Relaxed structures from a DFT study of C2H4 adsorbed on Si-terminated Mo5Si3(110)

They can include metastable forms and reference structures, such as a clean host or a free molecule. Learned potentials proposed many of the starting structures, and made any amorphous part.

A slab (C2H4Mo30Si24), relaxed in rev-vdW-DF2 with the first 21 atoms held:
60
Lattice="10.0396 0 0 -0.743 10.012 0 0 0 22.5" pbc="T T F"
Si 9.141 0.834 6
Si 7.344 2.503 6
Si 5.547 4.172 6
Si 3.75 5.84 6
Si 1.953 7.509 6
Si 0.156 9.178 6
Mo 6.842 0.161 7.01
Mo 1.4 1.508 7.01
Mo 3.248 3.498 7.01
Mo 7.846 4.845 7.01
Mo -0.346 6.835 7.01
Mo 4.251 8.183 7.01
Si 4.121 0.834 7.129
Si 0.527 4.172 7.129
Si 6.973 7.509 7.129
Mo 8.93 2.409 8.058
Mo 5.758 2.597 8.058
Mo 5.335 5.746 8.058
Mo 2.164 5.935 8.058
Mo 1.741 9.083 8.058
Mo 8.61 9.272 8.058
Mo 5.004 0.021 9.438
Si 0.785 0.801 9.386
Si 7.485 0.817 9.379
Mo 3.245 1.655 9.438
Mo 1.398 3.345 9.429
Si 3.855 4.187 9.379
Si 7.222 4.173 9.374
Mo -0.35 4.997 9.42
Mo 7.86 6.695 9.42
Si 0.309 7.541 9.371
Si 3.592 7.517 9.385
Mo 6.084 8.316 9.429
Mo 8.942 2.435 10.72
Mo 5.744 2.582 10.729
Mo 5.361 5.76 10.72
Mo 2.147 5.899 10.769
Mo 1.763 9.107 10.845
Mo 8.576 9.252 10.769
Mo -0.387 6.791 11.649
Mo 6.82 0.155 11.731
Mo 1.404 1.582 11.708
Mo 3.244 3.476 11.731
Mo 7.85 4.849 11.728
Mo 4.326 8.192 11.707
Si 0.514 4.19 11.849
Si 6.992 7.497 11.849
Si 4.116 0.829 11.857
Si 9.149 0.904 12.746
Si 3.819 5.853 12.746
Si 7.338 2.507 12.753
Si 5.551 4.167 12.753
Si 2.003 7.465 12.806
Si 0.108 9.226 12.806
C 1.576 7.77 14.65
C 0.431 8.809 14.65
H 1.283 6.818 15.12
H -0.494 8.416 15.099
H 2.472 8.142 15.168
H 0.705 9.728 15.188

A slab (C2H4Mo30Si24), relaxed in rev-vdW-DF2 with the first 21 atoms held:
60
Lattice="10.0396 0 0 -0.743 10.012 0 0 0 22.5" pbc="T T F"
Si 9.141 0.834 6
Si 7.344 2.503 6
Si 5.547 4.172 6
Si 3.75 5.84 6
Si 1.953 7.509 6
Si 0.156 9.178 6
Mo 6.842 0.161 7.01
Mo 1.4 1.508 7.01
Mo 3.248 3.498 7.01
Mo 7.846 4.845 7.01
Mo -0.346 6.835 7.01
Mo 4.251 8.183 7.01
Si 4.121 0.834 7.129
Si 0.527 4.172 7.129
Si 6.973 7.509 7.129
Mo 8.93 2.409 8.058
Mo 5.758 2.597 8.058
Mo 5.335 5.746 8.058
Mo 2.164 5.935 8.058
Mo 1.741 9.083 8.058
Mo 8.61 9.272 8.058
Mo 4.998 0.016 9.417
Si 0.771 0.844 9.382
Si 7.471 0.839 9.38
Mo 3.227 1.663 9.438
Si 3.87 4.167 9.384
Si 7.212 4.178 9.372
Mo -0.363 5.001 9.427
Mo 7.845 6.697 9.418
Si 0.272 7.517 9.37
Si 3.622 7.505 9.379
Mo 6.088 8.331 9.424
Mo 1.399 3.363 9.534
Mo 8.973 2.449 10.731
Mo 5.74 2.597 10.726
Mo 5.325 5.754 10.719
Mo 2.127 5.887 10.728
Mo 1.733 9.099 10.728
Mo 8.601 9.278 10.723
Mo 6.836 0.157 11.724
Mo 7.804 4.874 11.719
Mo -0.386 6.865 11.713
Mo 4.253 8.183 11.724
Si 4.174 0.782 11.81
Mo 1.495 1.45 11.825
Mo 3.27 3.418 11.826
Si 6.958 7.518 11.829
Si 0.367 4.316 11.985
Si 9.131 0.843 12.738
Si 7.365 2.509 12.738
Si 3.73 5.84 12.736
Si 1.949 7.485 12.73
Si 5.56 4.179 12.776
Si 0.136 9.141 12.789
C 2.076 2.823 13.626
H 1.667 1.773 13.829
C 0.959 3.839 13.782
H 0.081 3.446 14.33
H 1.299 4.768 14.269
H 2.881 2.857 14.379

A slab (C2H4Mo30Si24), relaxed in rev-vdW-DF2 with the first 21 atoms held:
60
Lattice="10.0396 0 0 -0.743 10.012 0 0 0 22.5" pbc="T T F"
Si 9.141 0.834 6
Si 7.344 2.503 6
Si 5.547 4.172 6
Si 3.75 5.84 6
Si 1.953 7.509 6
Si 0.156 9.178 6
Mo 6.842 0.161 7.01
Mo 1.4 1.508 7.01
Mo 3.248 3.498 7.01
Mo 7.846 4.845 7.01
Mo -0.346 6.835 7.01
Mo 4.251 8.183 7.01
Si 4.121 0.834 7.129
Si 0.527 4.172 7.129
Si 6.973 7.509 7.129
Mo 8.93 2.409 8.058
Mo 5.758 2.597 8.058
Mo 5.335 5.746 8.058
Mo 2.164 5.935 8.058
Mo 1.741 9.083 8.058
Mo 8.61 9.272 8.058
Mo 5.005 0.016 9.427
Si 0.773 0.837 9.38
Si 7.476 0.839 9.38
Mo 3.239 1.651 9.429
Mo 1.41 3.345 9.402
Si 3.867 4.173 9.378
Si 7.231 4.184 9.408
Mo -0.355 4.999 9.449
Si 0.274 7.506 9.393
Si 3.616 7.509 9.379
Mo 6.087 8.333 9.406
Mo 7.86 6.681 9.451
Mo 5.757 2.592 10.716
Mo 5.345 5.749 10.729
Mo 1.75 9.091 10.726
Mo 8.617 9.245 10.728
Mo 8.908 2.458 10.756
Mo 2.126 5.932 10.752
Mo 6.833 0.142 11.722
Mo 1.407 1.516 11.729
Mo 3.225 3.482 11.724
Mo 4.267 8.195 11.72
Si 4.122 0.833 11.84
Si 0.587 4.104 11.756
Si 6.927 7.553 11.766
Mo -0.369 6.843 11.868
Mo 7.829 4.882 11.969
Si 9.138 0.824 12.734
Si 5.496 4.139 12.74
Si 3.759 5.844 12.745
Si 7.317 2.446 12.794
Si 1.986 7.534 12.78
Si 0.182 9.208 12.781
C 8.898 5.68 13.824
H 9.286 6.753 13.866
C 7.524 5.552 14.2
H 9.616 4.992 14.28
H 6.897 6.445 14.268
H 7.265 4.76 14.904
